Relaxed surfaces of ScGa3Al2 (P-4m2)

Miller indices refer to the conventional cell with roughly a = 4.1 Å, c = 6.6 Å. A slab's termination, or an adsorbate's site, needn't be the most stable one. Unless it was free, the lattice is the bulk crystal's, which may come from another functional.

A (001) slab (4 Al, 6 Ga and 2 Sc atoms), relaxed in r2SCAN:
12
Lattice="3.9981 0 0 0 3.9981 0 0 0 25.9898" pbc="T T F"
Ga 1.999 0 7.542
Al 0 1.999 7.521
Sc 0 0 9.625
Ga 1.999 1.999 9.743
Ga 0 1.999 11.654
Al 1.999 0 11.8
Al 0 1.999 14.189
Ga 1.999 0 14.336
Ga 1.999 1.999 16.247
Sc 0 0 16.365
Ga 0 1.999 18.448
Al 1.999 0 18.469

A (111) slab (10 Al, 15 Ga and 5 Sc atoms), relaxed in r2SCAN with the first 8 atoms held:
30
Lattice="5.6542 0 0 2.8271 7.3148 0 0 0 26.3812" pbc="T T F"
Ga 1.414 2.727 11.109
Ga 4.241 6.44 12.665
Al 7.068 6.586 12.726
Ga 2.827 4.037 13.191
Sc 5.654 4.037 13.191
Al 1.414 1.488 13.655
Ga 4.241 1.634 13.716
Ga 7.068 5.347 15.272
Ga 1.684 1.134 7.332
Al 4.319 1.375 7.652
Ga 2.974 6.398 7.845
Sc 5.828 6.096 7.975
Ga 4.217 3.826 8.389
Al 1.346 3.358 8.513
Al 1.463 0.386 10.008
Ga 4.288 0.232 10.101
Sc 2.824 5.146 10.528
Ga 5.647 5.205 10.616
Al 4.278 2.639 10.993
Al 4.278 5.435 15.389
Ga 5.647 2.868 15.765
Sc 2.824 2.928 15.854
Ga 1.461 0.527 16.28
Al 4.29 0.373 16.373
Al 7 4.716 17.869
Ga 4.217 4.248 17.992
Sc 5.828 1.978 18.406
Ga 2.974 1.675 18.536
Al 4.319 6.699 18.729
Ga 7.338 6.939 19.049

A (112) slab (10 Al, 15 Ga and 5 Sc atoms), relaxed in r2SCAN with the first 12 atoms held:
30
Lattice="5.6542 0 0 0 8.8025 0 0 0 25.5241" pbc="T T F"
Al 1.414 2.598 11.472
Ga 4.241 2.72 11.574
Sc 0 5.171 11.783
Ga 2.827 5.171 11.783
Ga 4.241 7.621 11.993
Al 1.414 7.743 12.095
Al 4.241 0.782 13.639
Ga 1.414 0.904 13.741
Ga 0 3.355 13.95
Sc 2.827 3.355 13.95
Ga 1.414 5.805 14.16
Al 4.241 5.927 14.262
Ga 2.843 0.354 7.535
Sc 0.016 8.763 7.552
Ga 4.379 2.404 7.839
Al 1.368 2.477 8.097
Al 4.19 4.407 9.336
Ga 1.46 4.611 9.392
Ga 5.621 6.838 9.465
Sc 2.829 7.021 9.536
Ga 1.388 0.566 9.941
Al 4.251 0.7 10.021
Al 1.275 7.934 15.662
Ga 4.131 8.003 15.982
Sc 5.538 1.506 16.081
Ga 2.685 1.41 16.34
Ga 4.281 3.813 16.545
Al 1.285 3.781 16.555
Al 2.769 5.89 16.551
Ga 5.612 6.073 16.974

A (101) slab (20 Al, 30 Ga and 10 Sc atoms), relaxed in r2SCAN with the first 32 atoms held:
60
Lattice="7.8421 0 0 0 7.9962 0 0 0 32.4302" pbc="T T F"
Ga 2.746 1.999 11.916
Ga 2.746 5.997 11.916
Al 7.701 1.999 12.528
Al 7.701 5.997 12.528
Al 4.614 0 13.023
Al 4.614 3.998 13.023
Sc 1.727 0 13.635
Sc 1.727 3.998 13.635
Ga 6.818 0 14.329
Ga 6.818 3.998 14.329
Ga 3.459 1.999 14.662
Ga 3.459 5.997 14.662
Ga 0.708 1.999 15.355
Ga 0.708 5.997 15.355
Al 5.663 1.999 15.968
Al 5.663 5.997 15.968
Al 2.576 0 16.462
Al 2.576 3.998 16.462
Sc 7.531 0 17.075
Sc 7.531 3.998 17.075
Ga 4.78 0 17.768
Ga 4.78 3.998 17.768
Ga 1.42 1.999 18.101
Ga 1.42 5.997 18.101
Ga 6.512 1.999 18.795
Ga 6.512 5.997 18.795
Al 3.624 1.999 19.407
Al 3.624 5.997 19.407
Al 0.538 0 19.902
Al 0.538 3.998 19.902
Sc 5.492 0 20.514
Sc 5.492 3.998 20.514
Ga 0.934 0 8.276
Ga 0.93 3.998 8.274
Ga 4.944 2 8.65
Ga 4.944 5.997 8.65
Al 2.254 2.001 8.848
Al 2.254 5.995 8.848
Al 6.44 0 9.147
Al 6.442 3.998 9.156
Sc 3.738 0 10.204
Sc 3.74 3.998 10.205
Ga 0.883 0 10.909
Ga 0.888 3.998 10.908
Ga 5.56 1.998 11.215
Ga 5.56 5.998 11.215
Ga 2.651 3.998 21.104
Ga 2.659 0 21.227
Ga 7.408 1.94 21.478
Ga 7.408 6.056 21.478
Ga 3.983 2.031 21.99
Ga 3.983 5.965 21.99
Al 0.358 3.998 22.896
Al 7.022 0 23.251
Al 1.575 1.443 23.346
Al 1.575 6.553 23.346
Ga 5.844 2.52 23.668
Ga 5.844 5.476 23.668
Sc 3.211 3.998 23.829
Sc 4.104 0 23.851

A (001) slab (4 Al, 6 Ga and 2 Sc atoms), relaxed in RPBE:
12
Lattice="4.0751 0 0 0 4.0751 0 0 0 26.1392" pbc="T T F"
Ga 2.038 0 7.467
Al 0 2.038 7.502
Sc 0 0 9.633
Ga 2.038 2.038 9.724
Ga 0 2.038 11.73
Al 2.038 0 11.818
Al 0 2.038 14.321
Ga 2.038 0 14.409
Ga 2.038 2.038 16.416
Sc 0 0 16.506
Al 2.038 0 18.637
Ga 0 2.038 18.672

A (001) slab with H added as an adsorbate (16 Al, 24 Ga, 1 H and 8 Sc atoms), relaxed in RPBE with the first 24 atoms held:
49
Lattice="8.1501 0 0 0 8.1501 0 0 0 26.1392" pbc="T T F"
Ga 2.038 0 6.217
Ga 6.113 0 6.217
Ga 2.038 4.075 6.217
Ga 6.113 4.075 6.217
Al 0 2.038 6.252
Al 4.075 2.038 6.252
Al 0 6.113 6.252
Al 4.075 6.113 6.252
Sc 0 0 8.383
Sc 4.075 0 8.383
Sc 0 4.075 8.383
Sc 4.075 4.075 8.383
Ga 2.038 2.038 8.474
Ga 6.113 2.038 8.474
Ga 2.038 6.113 8.474
Ga 6.113 6.113 8.474
Ga 0 2.038 10.48
Ga 4.075 2.038 10.48
Ga 0 6.113 10.48
Ga 4.075 6.113 10.48
Al 2.038 0 10.568
Al 6.113 0 10.568
Al 2.038 4.075 10.568
Al 6.113 4.075 10.568
Al 0.062 2.038 13.051
Al 4.014 2.038 13.051
Ga 2.038 4.088 13.144
Ga 6.113 4.081 13.125
Al 4.089 6.113 13.062
Al 8.136 6.113 13.062
Ga 2.038 8.137 13.144
Ga 6.113 8.144 13.125
Ga 6.113 2.038 14.862
Ga 2.038 2.038 15.036
Ga 2.038 6.113 14.997
Ga 6.113 6.113 15.008
Sc 4.085 0.008 15.308
Sc 8.141 0.008 15.308
Sc 4.085 4.067 15.308
Sc 8.141 4.067 15.308
Al 2.038 0.438 17.355
Ga 4.751 2.038 17.365
Ga 7.474 2.038 17.365
Al 2.038 3.637 17.355
Al 6.113 4.697 17.438
Al 6.113 7.528 17.438
Ga 0.518 6.113 17.453
Ga 3.557 6.113 17.453
H 2.038 2.038 18.301

A (001) slab with H added as an adsorbate (16 Al, 24 Ga, 1 H and 8 Sc atoms), relaxed in RPBE with the first 24 atoms held:
49
Lattice="8.1501 0 0 0 8.1501 0 0 0 26.1392" pbc="T T F"
Ga 2.038 0 6.217
Ga 6.113 0 6.217
Ga 2.038 4.075 6.217
Ga 6.113 4.075 6.217
Al 0 2.038 6.252
Al 4.075 2.038 6.252
Al 0 6.113 6.252
Al 4.075 6.113 6.252
Sc 0 0 8.383
Sc 4.075 0 8.383
Sc 0 4.075 8.383
Sc 4.075 4.075 8.383
Ga 2.038 2.038 8.474
Ga 6.113 2.038 8.474
Ga 2.038 6.113 8.474
Ga 6.113 6.113 8.474
Ga 0 2.038 10.48
Ga 4.075 2.038 10.48
Ga 0 6.113 10.48
Ga 4.075 6.113 10.48
Al 2.038 0 10.568
Al 6.113 0 10.568
Al 2.038 4.075 10.568
Al 6.113 4.075 10.568
Al 2.879 2.025 12.827
Al 6.987 2.009 12.832
Al 2.879 6.125 12.827
Al 6.987 6.141 12.832
Ga 0.879 4.075 12.941
Ga 4.927 4.075 12.917
Ga 0.873 0 12.993
Ga 4.931 0 12.973
Sc 3.008 4.075 14.983
Sc 7.082 4.075 14.988
Sc 2.977 0 15.111
Sc 7.122 0 15.108
Ga 5.05 2.036 15.056
Ga 5.05 6.114 15.056
Ga 0.975 2.048 15.161
Ga 0.975 6.102 15.161
Al 5.053 0 17.219
Ga 3.026 2.09 17.218
Ga 6.991 2.083 17.229
Al 0.972 4.075 17.239
Al 5.045 4.075 17.169
Ga 3.026 6.06 17.218
Ga 6.991 6.067 17.229
Al 0.971 0 17.427
H 0.928 0 19.036

A (001) slab with H added as an adsorbate (16 Al, 24 Ga, 1 H and 8 Sc atoms), relaxed in RPBE with the first 24 atoms held:
49
Lattice="8.1501 0 0 0 8.1501 0 0 0 26.1392" pbc="T T F"
Ga 2.038 0 6.217
Ga 6.113 0 6.217
Ga 2.038 4.075 6.217
Ga 6.113 4.075 6.217
Al 0 2.038 6.252
Al 4.075 2.038 6.252
Al 0 6.113 6.252
Al 4.075 6.113 6.252
Sc 0 0 8.383
Sc 4.075 0 8.383
Sc 0 4.075 8.383
Sc 4.075 4.075 8.383
Ga 2.038 2.038 8.474
Ga 6.113 2.038 8.474
Ga 2.038 6.113 8.474
Ga 6.113 6.113 8.474
Ga 0 2.038 10.48
Ga 4.075 2.038 10.48
Ga 0 6.113 10.48
Ga 4.075 6.113 10.48
Al 2.038 0 10.568
Al 6.113 0 10.568
Al 2.038 4.075 10.568
Al 6.113 4.075 10.568
Ga 2.038 3.81 13.031
Al 4.259 6.02 13.028
Al 7.966 6.02 13.028
Al 4.157 1.899 13.101
Al 8.068 1.899 13.101
Ga 2.038 8.121 13.087
Ga 6.113 3.943 13.22
Ga 6.113 8.088 13.256
Ga 2.038 5.937 14.457
Ga 2.038 1.953 14.899
Ga 6.113 1.93 15.217
Ga 6.113 6.051 15.158
Sc 0.113 4.044 15.33
Sc 3.962 4.044 15.33
Sc 0.219 7.976 15.471
Sc 3.857 7.976 15.471
H 2.038 7.7 16.593
Al 2.038 5.885 17.038
Al 2.038 2.937 17.409
Al 6.113 3.884 17.369
Al 6.113 8.118 17.4
Ga 4.385 1.931 17.582
Ga 7.84 1.931 17.582
Ga 4.584 5.972 17.558
Ga 7.641 5.972 17.558

A (001) slab (16 Al, 24 Ga and 8 Sc atoms), relaxed in RPBE with the first 24 atoms held:
48
Lattice="8.1501 0 0 0 8.1501 0 0 0 26.1392" pbc="T T F"
Ga 2.038 0 6.217
Ga 6.113 0 6.217
Ga 2.038 4.075 6.217
Ga 6.113 4.075 6.217
Al 0 2.038 6.252
Al 4.075 2.038 6.252
Al 0 6.113 6.252
Al 4.075 6.113 6.252
Sc 0 0 8.383
Sc 4.075 0 8.383
Sc 0 4.075 8.383
Sc 4.075 4.075 8.383
Ga 2.038 2.038 8.474
Ga 6.113 2.038 8.474
Ga 2.038 6.113 8.474
Ga 6.113 6.113 8.474
Ga 0 2.038 10.48
Ga 4.075 2.038 10.48
Ga 0 6.113 10.48
Ga 4.075 6.113 10.48
Al 2.038 0 10.568
Al 6.113 0 10.568
Al 2.038 4.075 10.568
Al 6.113 4.075 10.568
Al 2.925 2.038 12.841
Al 7 2.038 12.843
Al 2.925 6.112 12.841
Al 7 6.112 12.843
Ga 0.882 0 12.959
Ga 4.959 0 12.958
Ga 0.881 4.075 12.958
Ga 4.959 4.075 12.957
Sc 3.04 0 15.048
Sc 3.04 4.075 15.047
Sc 7.115 0 15.052
Ga 1.004 2.037 15.085
Ga 5.081 2.037 15.086
Sc 7.114 4.075 15.052
Ga 1.004 6.113 15.085
Ga 5.081 6.113 15.086
Al 1.001 0 17.226
Al 5.073 0 17.226
Al 1 4.075 17.226
Al 5.073 4.075 17.227
Ga 2.992 2.038 17.277
Ga 7.067 2.038 17.278
Ga 2.992 6.112 17.277
Ga 7.067 6.113 17.278

A (001) slab with CO added as an adsorbate (16 Al, 1 C, 24 Ga, 1 O and 8 Sc atoms), relaxed in RPBE with the first 24 atoms held:
50
Lattice="8.1501 0 0 0 8.1501 0 0 0 26.1392" pbc="T T F"
Ga 2.038 0 6.217
Ga 6.113 0 6.217
Ga 2.038 4.075 6.217
Ga 6.113 4.075 6.217
Al 0 2.038 6.252
Al 4.075 2.038 6.252
Al 0 6.113 6.252
Al 4.075 6.113 6.252
Sc 0 0 8.383
Sc 4.075 0 8.383
Sc 0 4.075 8.383
Sc 4.075 4.075 8.383
Ga 2.038 2.038 8.474
Ga 6.113 2.038 8.474
Ga 2.038 6.113 8.474
Ga 6.113 6.113 8.474
Ga 0 2.038 10.48
Ga 4.075 2.038 10.48
Ga 0 6.113 10.48
Ga 4.075 6.113 10.48
Al 2.038 0 10.568
Al 6.113 0 10.568
Al 2.038 4.075 10.568
Al 6.113 4.075 10.568
Al 0.875 1.311 12.926
Al 4.698 1.259 12.924
Ga 6.904 3.364 12.936
Al 4.805 5.337 12.914
Al 0.749 5.352 12.905
Ga 6.875 7.371 12.934
Ga 2.781 3.322 13.002
Ga 2.801 7.434 13.026
Ga 6.812 1.321 14.686
Ga 2.718 5.403 14.956
Ga 6.777 5.389 14.971
Sc 0.677 3.343 15.129
Sc 0.656 7.421 15.101
Sc 4.756 3.324 15.157
Sc 4.754 7.451 15.173
Ga 2.695 1.297 15.364
Ga 5.684 1.306 17.211
Al 2.734 3.419 17.329
Al 6.834 3.77 17.289
Ga 0.91 5.386 17.313
Ga 4.596 5.387 17.306
Al 6.84 6.952 17.299
Ga 0.253 1.252 17.398
Al 2.698 7.34 17.444
C 2.098 0.958 18.283
O 2.82 2.004 18.583

A (001) slab with CO added as an adsorbate (16 Al, 1 C, 24 Ga, 1 O and 8 Sc atoms), relaxed in RPBE with the first 24 atoms held:
50
Lattice="8.1501 0 0 0 8.1501 0 0 0 26.1392" pbc="T T F"
Ga 2.038 0 6.217
Ga 6.113 0 6.217
Ga 2.038 4.075 6.217
Ga 6.113 4.075 6.217
Al 0 2.038 6.252
Al 4.075 2.038 6.252
Al 0 6.113 6.252
Al 4.075 6.113 6.252
Sc 0 0 8.383
Sc 4.075 0 8.383
Sc 0 4.075 8.383
Sc 4.075 4.075 8.383
Ga 2.038 2.038 8.474
Ga 6.113 2.038 8.474
Ga 2.038 6.113 8.474
Ga 6.113 6.113 8.474
Ga 0 2.038 10.48
Ga 4.075 2.038 10.48
Ga 0 6.113 10.48
Ga 4.075 6.113 10.48
Al 2.038 0 10.568
Al 6.113 0 10.568
Al 2.038 4.075 10.568
Al 6.113 4.075 10.568
Ga 1.21 0.961 12.944
Al 3.193 2.846 12.887
Al 7.321 2.885 12.876
Ga 5.25 4.941 12.927
Al 3.236 6.957 12.884
Al 7.3 6.964 12.887
Ga 5.231 0.801 12.958
Ga 1.158 4.808 12.959
Ga 1.246 6.904 14.829
Ga 5.324 2.834 14.895
Sc 3.209 0.863 15.124
Sc 7.429 0.856 15.114
Sc 3.28 4.868 15.09
Sc 7.367 4.876 15.097
Ga 5.323 6.953 15.052
Ga 1.242 2.901 15.897
Al 5.327 0.752 17.225
Al 5.326 5.035 17.239
Al 1.248 5.361 17.213
Al 1.236 0.449 17.286
Ga 3.643 2.886 17.261
Ga 7.009 2.884 17.281
Ga 3.39 6.948 17.266
Ga 7.237 6.95 17.283
C 1.191 1.172 19.169
O 1.185 1.451 20.293

A (001) slab with CO added as an adsorbate (16 Al, 1 C, 24 Ga, 1 O and 8 Sc atoms), relaxed in RPBE with the first 24 atoms held:
50
Lattice="8.1501 0 0 0 8.1501 0 0 0 26.1392" pbc="T T F"
Ga 2.038 0 6.217
Ga 6.113 0 6.217
Ga 2.038 4.075 6.217
Ga 6.113 4.075 6.217
Al 0 2.038 6.252
Al 4.075 2.038 6.252
Al 0 6.113 6.252
Al 4.075 6.113 6.252
Sc 0 0 8.383
Sc 4.075 0 8.383
Sc 0 4.075 8.383
Sc 4.075 4.075 8.383
Ga 2.038 2.038 8.474
Ga 6.113 2.038 8.474
Ga 2.038 6.113 8.474
Ga 6.113 6.113 8.474
Ga 0 2.038 10.48
Ga 4.075 2.038 10.48
Ga 0 6.113 10.48
Ga 4.075 6.113 10.48
Al 2.038 0 10.568
Al 6.113 0 10.568
Al 2.038 4.075 10.568
Al 6.113 4.075 10.568
Ga 2.818 0.645 12.937
Al 4.91 2.789 12.893
Al 0.537 2.864 12.888
Ga 2.762 4.949 12.903
Al 4.82 6.873 12.947
Ga 6.827 0.746 13.027
Ga 6.802 4.847 13.031
Al 0.642 6.907 12.974
Ga 2.696 2.778 14.447
Ga 2.605 6.841 14.973
Ga 6.639 2.743 15.124
Ga 6.774 6.854 15.053
Sc 4.626 0.751 15.201
Sc 0.704 0.885 15.212
Sc 0.68 4.659 15.239
Sc 4.644 4.788 15.195
Ga 2.911 2.781 17.05
Al 6.762 0.653 17.278
Al 6.779 4.991 17.3
Ga 0.479 6.884 17.262
Al 2.686 0.168 17.4
Al 2.69 5.416 17.393
Ga 4.947 6.868 17.385
Ga 0.115 2.801 17.571
C 0.771 2.871 19.599
O 0.856 2.858 20.75

A (001) slab (16 Al, 24 Ga and 8 Sc atoms), relaxed in RPBE with the first 24 atoms held:
48
Lattice="8.1501 0 0 0 8.1501 0 0 0 26.1392" pbc="T T F"
Ga 2.038 0 6.217
Ga 6.113 0 6.217
Ga 2.038 4.075 6.217
Ga 6.113 4.075 6.217
Al 0 2.038 6.252
Al 4.075 2.038 6.252
Al 0 6.113 6.252
Al 4.075 6.113 6.252
Sc 0 0 8.383
Sc 4.075 0 8.383
Sc 0 4.075 8.383
Sc 4.075 4.075 8.383
Ga 2.038 2.038 8.474
Ga 6.113 2.038 8.474
Ga 2.038 6.113 8.474
Ga 6.113 6.113 8.474
Ga 0 2.038 10.48
Ga 4.075 2.038 10.48
Ga 0 6.113 10.48
Ga 4.075 6.113 10.48
Al 2.038 0 10.568
Al 6.113 0 10.568
Al 2.038 4.075 10.568
Al 6.113 4.075 10.568
Ga 1.159 0.847 12.937
Ga 5.23 0.837 12.939
Al 3.211 2.876 12.891
Al 7.271 2.869 12.889
Ga 1.154 4.912 12.937
Ga 5.229 4.921 12.939
Al 3.2 6.948 12.891
Al 7.281 6.944 12.89
Sc 3.273 0.819 15.063
Sc 7.349 0.819 15.061
Ga 1.239 2.853 15.107
Ga 5.313 2.853 15.114
Sc 3.272 4.894 15.064
Sc 7.348 4.893 15.063
Ga 1.238 6.927 15.108
Ga 5.313 6.928 15.113
Al 1.24 0.835 17.236
Al 5.318 0.853 17.24
Al 1.24 4.932 17.239
Al 5.315 4.915 17.24
Ga 3.258 2.865 17.296
Ga 7.353 2.865 17.299
Ga 3.273 6.94 17.297
Ga 7.329 6.94 17.293

A (001) slab with H added as an adsorbate (16 Al, 24 Ga, 1 H and 8 Sc atoms), relaxed in RPBE with the first 24 atoms held:
49
Lattice="8.1501 0 0 0 8.1501 0 0 0 26.1392" pbc="T T F"
Ga 2.038 0 6.217
Ga 6.113 0 6.217
Ga 2.038 4.075 6.217
Ga 6.113 4.075 6.217
Al 0 2.038 6.252
Al 4.075 2.038 6.252
Al 0 6.113 6.252
Al 4.075 6.113 6.252
Sc 0 0 8.383
Sc 4.075 0 8.383
Sc 0 4.075 8.383
Sc 4.075 4.075 8.383
Ga 2.038 2.038 8.474
Ga 6.113 2.038 8.474
Ga 2.038 6.113 8.474
Ga 6.113 6.113 8.474
Ga 0 2.038 10.48
Ga 4.075 2.038 10.48
Ga 0 6.113 10.48
Ga 4.075 6.113 10.48
Al 2.038 0 10.568
Al 6.113 0 10.568
Al 2.038 4.075 10.568
Al 6.113 4.075 10.568
Al 7.074 2.776 12.821
Al 3.352 2.905 12.834
Ga 1.083 0.558 12.935
Ga 1.195 5.149 12.903
Al 3.241 6.902 12.946
Al 7.195 6.886 12.934
Ga 5.18 0.767 12.999
Ga 5.237 4.898 13.042
Ga 1.165 2.814 14.26
Ga 5.266 2.886 15.038
Ga 5.264 6.859 15.07
Sc 3.171 0.877 15.163
Sc 7.344 0.86 15.165
Sc 3.047 4.803 15.193
Sc 7.489 4.784 15.196
Ga 1.189 7.011 15.494
Al 1.169 2.614 16.813
Al 5.265 4.991 17.205
Ga 7.174 6.897 17.237
Al 5.259 0.583 17.294
Ga 3.356 6.903 17.251
Ga 3.716 2.806 17.372
Ga 6.78 2.8 17.428
Al 1.181 5.189 17.678
H 1.19 5.153 19.289

A (001) slab with H added as an adsorbate (16 Al, 24 Ga, 1 H and 8 Sc atoms), relaxed in RPBE with the first 24 atoms held:
49
Lattice="8.1501 0 0 0 8.1501 0 0 0 26.1392" pbc="T T F"
Ga 2.038 0 6.217
Ga 6.113 0 6.217
Ga 2.038 4.075 6.217
Ga 6.113 4.075 6.217
Al 0 2.038 6.252
Al 4.075 2.038 6.252
Al 0 6.113 6.252
Al 4.075 6.113 6.252
Sc 0 0 8.383
Sc 4.075 0 8.383
Sc 0 4.075 8.383
Sc 4.075 4.075 8.383
Ga 2.038 2.038 8.474
Ga 6.113 2.038 8.474
Ga 2.038 6.113 8.474
Ga 6.113 6.113 8.474
Ga 0 2.038 10.48
Ga 4.075 2.038 10.48
Ga 0 6.113 10.48
Ga 4.075 6.113 10.48
Al 2.038 0 10.568
Al 6.113 0 10.568
Al 2.038 4.075 10.568
Al 6.113 4.075 10.568
Ga 1.292 0.908 12.842
Ga 1.239 4.663 12.933
Al 7.223 6.762 12.872
Al 3.599 6.858 12.901
Al 3.44 2.787 12.977
Al 7.358 2.78 12.984
Ga 5.423 0.736 13.078
Ga 5.379 4.718 13.118
Ga 1.366 6.868 14.278
Ga 1.413 2.681 14.848
Ga 5.484 6.747 15.107
Sc 3.337 0.587 15.196
Sc 7.613 0.6 15.192
Ga 5.472 2.722 15.155
Sc 3.221 4.844 15.337
Sc 7.721 4.81 15.348
H 1.396 5.063 16.446
Al 1.389 6.88 16.888
Al 5.469 0.761 17.279
Al 1.389 1.627 17.328
Al 5.463 4.684 17.304
Ga 3.704 2.724 17.47
Ga 7.21 2.713 17.49
Ga 3.915 6.828 17.469
Ga 7.014 6.822 17.495

A (001) slab (16 Al, 24 Ga and 8 Sc atoms), relaxed in RPBE with the first 24 atoms held:
48
Lattice="8.1501 0 0 0 8.1501 0 0 0 26.1392" pbc="T T F"
Ga 2.038 0 6.217
Ga 6.113 0 6.217
Ga 2.038 4.075 6.217
Ga 6.113 4.075 6.217
Al 0 2.038 6.252
Al 4.075 2.038 6.252
Al 0 6.113 6.252
Al 4.075 6.113 6.252
Sc 0 0 8.383
Sc 4.075 0 8.383
Sc 0 4.075 8.383
Sc 4.075 4.075 8.383
Ga 2.038 2.038 8.474
Ga 6.113 2.038 8.474
Ga 2.038 6.113 8.474
Ga 6.113 6.113 8.474
Ga 0 2.038 10.48
Ga 4.075 2.038 10.48
Ga 0 6.113 10.48
Ga 4.075 6.113 10.48
Al 2.038 0 10.568
Al 6.113 0 10.568
Al 2.038 4.075 10.568
Al 6.113 4.075 10.568
Ga 1.277 0.88 12.923
Al 7.278 6.798 12.859
Al 3.436 6.863 12.867
Ga 5.354 0.714 13.027
Al 7.347 2.745 12.969
Al 3.351 2.765 12.97
Ga 1.201 4.617 12.969
Ga 5.317 4.745 13.032
Ga 1.328 6.785 14.448
Ga 5.428 6.801 14.979
Sc 3.294 0.608 15.138
Ga 5.421 2.691 15.072
Sc 7.555 0.608 15.151
Ga 1.358 2.748 15.199
Sc 3.316 4.828 15.224
Sc 7.515 4.807 15.231
Al 1.332 6.635 17.024
Al 5.416 0.856 17.228
Ga 7.383 2.682 17.34
Al 5.408 4.459 17.325
Ga 3.439 2.69 17.359
Ga 3.941 6.768 17.387
Ga 6.87 6.761 17.415
Al 1.351 1.158 17.498

A (001) slab with CO added as an adsorbate (16 Al, 1 C, 24 Ga, 1 O and 8 Sc atoms), relaxed in RPBE with the first 24 atoms held:
50
Lattice="8.1501 0 0 0 8.1501 0 0 0 26.1392" pbc="T T F"
Ga 2.038 0 6.217
Ga 6.113 0 6.217
Ga 2.038 4.075 6.217
Ga 6.113 4.075 6.217
Al 0 2.038 6.252
Al 4.075 2.038 6.252
Al 0 6.113 6.252
Al 4.075 6.113 6.252
Sc 0 0 8.383
Sc 4.075 0 8.383
Sc 0 4.075 8.383
Sc 4.075 4.075 8.383
Ga 2.038 2.038 8.474
Ga 6.113 2.038 8.474
Ga 2.038 6.113 8.474
Ga 6.113 6.113 8.474
Ga 0 2.038 10.48
Ga 4.075 2.038 10.48
Ga 0 6.113 10.48
Ga 4.075 6.113 10.48
Al 2.038 0 10.568
Al 6.113 0 10.568
Al 2.038 4.075 10.568
Al 6.113 4.075 10.568
Al 4.863 6.685 12.879
Al 0.604 6.757 12.888
Ga 2.758 0.729 12.982
Al 0.672 2.618 12.984
Al 4.822 2.61 12.983
Ga 2.811 4.493 13.004
Ga 6.811 0.578 13.077
Ga 6.857 4.608 13.053
Ga 2.682 6.665 14.504
Ga 6.728 6.615 14.936
Ga 6.735 2.574 15.082
Sc 0.665 0.462 15.217
Sc 4.652 0.469 15.232
Ga 2.651 2.581 15.174
Sc 0.701 4.685 15.225
Sc 4.635 4.662 15.241
Al 2.68 6.469 17.074
Ga 0.646 2.605 17.347
Ga 4.736 2.579 17.341
Al 6.762 0.731 17.42
Al 6.755 4.287 17.361
Ga 0.062 6.582 17.373
Ga 5.309 6.576 17.396
Al 2.662 0.995 17.515
C 6.849 0.614 19.439
O 6.886 0.613 20.595

A (001) slab with CO added as an adsorbate (16 Al, 1 C, 24 Ga, 1 O and 8 Sc atoms), relaxed in RPBE with the first 24 atoms held:
50
Lattice="8.1501 0 0 0 8.1501 0 0 0 26.1392" pbc="T T F"
Ga 2.038 0 6.217
Ga 6.113 0 6.217
Ga 2.038 4.075 6.217
Ga 6.113 4.075 6.217
Al 0 2.038 6.252
Al 4.075 2.038 6.252
Al 0 6.113 6.252
Al 4.075 6.113 6.252
Sc 0 0 8.383
Sc 4.075 0 8.383
Sc 0 4.075 8.383
Sc 4.075 4.075 8.383
Ga 2.038 2.038 8.474
Ga 6.113 2.038 8.474
Ga 2.038 6.113 8.474
Ga 6.113 6.113 8.474
Ga 0 2.038 10.48
Ga 4.075 2.038 10.48
Ga 0 6.113 10.48
Ga 4.075 6.113 10.48
Al 2.038 0 10.568
Al 6.113 0 10.568
Al 2.038 4.075 10.568
Al 6.113 4.075 10.568
Ga 1.203 0.764 12.912
Al 7.265 2.808 12.911
Al 3.469 2.886 12.915
Ga 1.252 4.91 12.923
Al 3.323 6.93 12.898
Al 7.381 6.92 12.909
Ga 5.364 0.804 13.003
Ga 5.357 4.872 13.003
Ga 1.36 2.809 14.661
Ga 1.337 6.888 14.969
Ga 5.43 6.897 14.956
Sc 3.362 0.773 15.076
Sc 3.375 4.848 15.138
Sc 7.452 0.805 15.152
Sc 7.472 4.819 15.159
Ga 5.404 2.81 15.371
Ga 0.283 2.832 17.203
Al 1.387 0.37 17.274
Al 5.411 4.93 17.333
Al 1.381 5.359 17.308
Ga 3.581 6.922 17.314
Ga 7.264 6.898 17.285
Al 5.399 0.709 17.432
Ga 2.999 2.789 17.359
C 4.83 2.478 18.274
O 5.544 3.518 18.603
